Relaxed structures from a DFT study of Ru(CH3)F4 adsorbed on Al-terminated RuAl(100)

They can include metastable forms and reference structures, such as a clean host or a free molecule. Learned potentials proposed many of the starting structures, and made any amorphous part.

A slab (Al48CF4H3Ru37), relaxed in rev-vdW-DF2 with the first 48 atoms held:
93
Lattice="10.7907 0 0 -4.1503 9.9606 0 0 0 25" pbc="T T F"
Al 0 0 6
Al 4.15 0.83 6
Al 8.3 1.66 6
Al 1.66 2.49 6
Al 5.81 3.32 6
Al -0.83 4.15 6
Al 3.32 4.98 6
Al 7.471 5.81 6
Al 0.83 6.64 6
Al 4.98 7.471 6
Al -1.66 8.3 6
Al 2.49 9.131 6
Ru 2.075 0.415 7.496
Ru 6.225 1.245 7.496
Ru -0.415 2.075 7.496
Ru 3.735 2.905 7.496
Ru 7.886 3.735 7.496
Ru 1.245 4.565 7.496
Ru 5.395 5.395 7.496
Ru -1.245 6.225 7.496
Ru 2.905 7.056 7.496
Ru 7.055 7.886 7.496
Ru 0.415 8.716 7.496
Ru 4.565 9.546 7.496
Al 0 0 8.993
Al 4.15 0.83 8.993
Al 8.3 1.66 8.993
Al 1.66 2.49 8.993
Al 5.81 3.32 8.993
Al -0.83 4.15 8.993
Al 3.32 4.98 8.993
Al 7.471 5.81 8.993
Al 0.83 6.64 8.993
Al 4.98 7.471 8.993
Al -1.66 8.3 8.993
Al 2.49 9.131 8.993
Ru 2.075 0.415 10.489
Ru 6.225 1.245 10.489
Ru -0.415 2.075 10.489
Ru 3.735 2.905 10.489
Ru 7.886 3.735 10.489
Ru 1.245 4.565 10.489
Ru 5.395 5.395 10.489
Ru -1.245 6.225 10.489
Ru 2.905 7.056 10.489
Ru 7.055 7.886 10.489
Ru 0.415 8.716 10.489
Ru 4.565 9.546 10.489
Al 0.001 0.013 11.993
Al 4.153 0.832 11.976
Al 8.312 1.666 11.993
Al 1.649 2.484 11.992
Al 5.807 3.318 11.976
Al -0.832 4.137 11.992
Al 3.315 4.974 11.97
Al 7.471 5.814 11.976
Al 0.826 6.633 11.97
Al 4.984 7.478 11.97
Al -1.661 8.297 11.976
Al 2.496 9.137 11.97
Ru 2.065 0.422 13.533
Ru 6.245 1.25 13.533
Ru -0.415 2.075 13.542
Ru 3.716 2.901 13.533
Ru 7.896 3.729 13.532
Ru 1.231 4.544 13.527
Ru 5.386 5.401 13.518
Ru -1.242 6.205 13.532
Ru 2.905 7.055 13.507
Ru 7.052 7.905 13.533
Ru 0.424 8.71 13.518
Ru 4.58 9.567 13.527
Al 4.151 0.828 14.785
Al 5.809 3.323 14.785
Al 3.299 4.977 14.786
Al 7.468 5.81 14.785
Al 0.835 6.62 14.786
Al 4.975 7.491 14.786
Al -1.657 8.3 14.785
Al 2.511 9.134 14.786
Al 0.001 0.011 14.974
Al 8.311 1.666 14.975
Al 1.65 2.485 14.974
Al -0.831 4.139 14.975
Ru -0.417 2.075 16.704
F 8.281 1.655 16.761
F 1.673 2.494 16.76
F -0.832 4.168 16.761
F 6.644 9.944 16.761
C -0.408 2.073 18.761
H 0.349 1.349 19.099
H 9.381 1.781 19.112
H -0.155 3.088 19.106

A slab (Al48CF4H3Ru37), relaxed in rev-vdW-DF2 with the first 48 atoms held:
93
Lattice="10.7907 0 0 -4.1503 9.9606 0 0 0 25" pbc="T T F"
Al 0 0 6
Al 4.15 0.83 6
Al 8.3 1.66 6
Al 1.66 2.49 6
Al 5.81 3.32 6
Al -0.83 4.15 6
Al 3.32 4.98 6
Al 7.471 5.81 6
Al 0.83 6.64 6
Al 4.98 7.471 6
Al -1.66 8.3 6
Al 2.49 9.131 6
Ru 2.075 0.415 7.496
Ru 6.225 1.245 7.496
Ru -0.415 2.075 7.496
Ru 3.735 2.905 7.496
Ru 7.886 3.735 7.496
Ru 1.245 4.565 7.496
Ru 5.395 5.395 7.496
Ru -1.245 6.225 7.496
Ru 2.905 7.056 7.496
Ru 7.055 7.886 7.496
Ru 0.415 8.716 7.496
Ru 4.565 9.546 7.496
Al 0 0 8.993
Al 4.15 0.83 8.993
Al 8.3 1.66 8.993
Al 1.66 2.49 8.993
Al 5.81 3.32 8.993
Al -0.83 4.15 8.993
Al 3.32 4.98 8.993
Al 7.471 5.81 8.993
Al 0.83 6.64 8.993
Al 4.98 7.471 8.993
Al -1.66 8.3 8.993
Al 2.49 9.131 8.993
Ru 2.075 0.415 10.489
Ru 6.225 1.245 10.489
Ru -0.415 2.075 10.489
Ru 3.735 2.905 10.489
Ru 7.886 3.735 10.489
Ru 1.245 4.565 10.489
Ru 5.395 5.395 10.489
Ru -1.245 6.225 10.489
Ru 2.905 7.056 10.489
Ru 7.055 7.886 10.489
Ru 0.415 8.716 10.489
Ru 4.565 9.546 10.489
Al 0.004 0.006 11.969
Al 4.15 0.849 11.991
Al 8.306 1.663 11.974
Al 1.677 2.5 11.995
Al 5.791 3.315 11.994
Al -0.832 4.149 11.976
Al 3.321 4.958 11.996
Al 7.463 5.805 11.969
Al 0.832 6.644 11.973
Al 4.976 7.465 11.969
Al -1.658 8.307 11.967
Al 2.493 9.121 11.976
Ru 2.083 0.434 13.522
Ru 6.222 1.251 13.526
Ru -0.396 2.081 13.531
Ru 7.866 3.732 13.529
Ru 1.257 4.566 13.529
Ru 5.376 5.381 13.522
Ru -1.256 6.232 13.516
Ru 2.911 7.023 13.537
Ru 7.057 7.887 13.506
Ru 0.412 8.732 13.519
Ru 4.574 9.542 13.518
Ru 3.737 2.893 13.566
Al 0.021 0.004 14.789
Al 8.301 1.66 14.786
Al -0.831 4.154 14.782
Al 7.448 5.809 14.784
Al 0.821 6.646 14.781
Al 4.99 7.457 14.785
Al -1.663 8.324 14.784
Al 2.491 9.126 14.778
Al 4.154 0.829 14.952
Al 1.659 2.503 14.967
Al 5.807 3.327 14.964
Al 3.329 4.926 15.007
F 4.145 0.877 16.691
F 1.643 2.577 16.744
Ru 3.698 3.087 16.657
F 5.79 3.415 16.74
H 3.11 6.032 16.708
C 3.298 5.079 17.27
H 2.406 4.944 17.899
H 4.173 5.296 17.902
F 3.74 2.876 18.58
